Ca3Sn2Cu2As4 (P-3m1)

This crystal was built from Ca3Mg2Cu2As4 (P-3m1; itself a constructed crystal) by replacing Mg by Sn.

Our DFT code relaxed the cell in r2SCAN, with our DFT code's soft PAW datasets, plane waves to 500 eV, Gaussian smearing of 0.1 eV. That geometry also served for HLE17 (VASP). A copy was also relaxed with PBEsol (our DFT code) and the machine-learned potential PET-OMAD-S.

Computing times, on virtual CPUs of a shared AMD EPYC server
Method | k-points | One run
r2SCAN (our DFT code) | 8×8×2 | 55 s on 1 CPU
PBEsol (our DFT code) | 8×8×2 | 32 s on 1 CPU
HLE17 (VASP) | 8×8×2 | not given
SCAN (GPAW) | 8×8×2 | not given
HSE06 (our DFT code) | 8×8×2 | 41 s on 8 CPUs
PET-OMAD-S | n/a | under 1 s on 1 CPU
One run is the wall time to compute the 11-atom cell from scratch, at fixed geometry with those k-points, plus any analysis of its bands, orbitals and charges, which differs between methods.

HLE17 is the meta-GGA TPSS with its exchange raised by a quarter and its correlation halved, for band gaps. The density of states is a broadened average over interpolated bands, and can be 20% or more from the value at the Fermi level itself.

Property | r2SCAN | PBEsol | PET-OMAD-S | HLE17
Band gap (eV) | 0.00 | 0.00 | n/a | 0.18
Formation energy (eV/atom) | −0.787 | −0.687 | −0.683 | n/a
Volume per atom (Å³) | 23.71 | 22.77 | 22.74 | n/a
Bulk modulus (GPa) | n/a | 51 | 47 | n/a
Density of states within 0.4 eV of E_F (states/eV per atom) | 0.09 | 0.16 | n/a | n/a
Shear modulus (GPa) | n/a | 31 | 31 | n/a
Debye temperature from elasticity (K) | n/a | 282 | 283 | n/a
Highest phonon at Γ (cm⁻¹) | 237 | 241 | 236 | n/a

It has no band gap in r2SCAN.

At 0 K, r2SCAN finds no imaginary vibration at the zone centre.

The crystal is trigonal (P-3m1). Its primitive cell in extended XYZ format, in Å:
11
Lattice="4.1327 0 0 -2.0664 3.579 0 0 0 17.6298" pbc="T T T"
Sn 0 2.386 7.266
Sn 2.066 1.193 10.364
Ca 0 0 0
Ca 0 0 3.989
Ca 0 0 13.641
Cu 0 2.386 15.609
Cu 2.066 1.193 2.021
As 0 2.386 1.991
As 2.066 1.193 15.639
As 0 2.386 11.805
As 2.066 1.193 5.825